Relaxed point defects in HgMo2Te4 (R-3m)

Each is one defect in a periodic cell, named by the atoms that it adds and removes. Nearby atoms may have rearranged, and its site needn't be the most stable one. Unless it was free, the lattice is the bulk crystal's, which may come from another functional.

One Te vacancy (Hg9Mo18Te35), relaxed in r2SCAN+rVV10:
62
Lattice="5.2998 9.1795 0 -15.8994 -9.1795 0 -8.833 -5.0997 17.0429" pbc="T T T"
Hg -8.867 -3.043 0.008
Hg -5.279 -3.048 0.013
Hg -1.769 3.022 0.008
Te -14.129 -8.158 3.146
Te -10.602 -2.045 3.147
Te -1.772 1.021 3.147
Te -12.364 -5.1 3.156
Te -8.834 -5.1 3.155
Te -7.066 -2.04 3.154
Te -3.533 -2.04 3.156
Te -5.299 1.022 3.156
Te 0 4.08 3.154
Mo -15.9 -9.18 4.938
Mo -14.133 -6.122 4.954
Mo -10.6 -6.12 4.959
Mo -12.366 -3.06 4.956
Mo -8.835 -3.058 4.954
Mo -5.301 -3.06 4.956
Mo -7.069 0.001 4.954
Mo -3.533 0 4.956
Mo -1.766 3.057 4.954
Te -14.142 -8.165 6.749
Te -10.6 -2.03 6.749
Te -1.758 1.015 6.749
Te -12.369 -5.099 6.756
Te -8.83 -5.098 6.755
Te -7.068 -2.038 6.754
Te -3.532 -2.039 6.756
Te -5.3 1.017 6.756
Te 0.001 4.078 6.754
Te -10.599 -6.119 10.205
Te -21.2 -12.24 10.27
Te -19.337 -9.179 10.261
Te -17.619 -6.204 10.261
Te -14.179 -6.203 10.261
Te -12.318 -2.977 10.261
Te -8.883 -2.977 10.261
Te -7.162 0.002 10.261
Mo -12.353 -5.106 12.019
Mo -8.843 -5.105 12.018
Mo -5.299 1.035 12.019
Mo -19.407 -11.205 12.052
Mo -17.542 -8.231 12.093
Mo -14.258 -8.232 12.091
Mo -15.899 -5.13 12.052
Mo -7.092 -2.024 12.052
Mo -10.6 -1.897 12.093
Te -21.201 -12.24 13.837
Te -19.414 -9.15 13.831
Te -17.682 -6.152 13.83
Te -14.116 -6.153 13.829
Te -10.598 -6.119 13.817
Te -12.331 -3.058 13.831
Te -8.869 -3.057 13.83
Te -7.087 0.031 13.829
Te -15.9 -9.18 13.989
Hg -24.717 -14.27 17.017
Hg -19.433 -11.219 17.02
Hg -15.881 -5.107 17.015
Hg -12.365 -5.11 17.019
Hg -7.064 -2.02 17.015
Hg -5.308 1.026 17.019
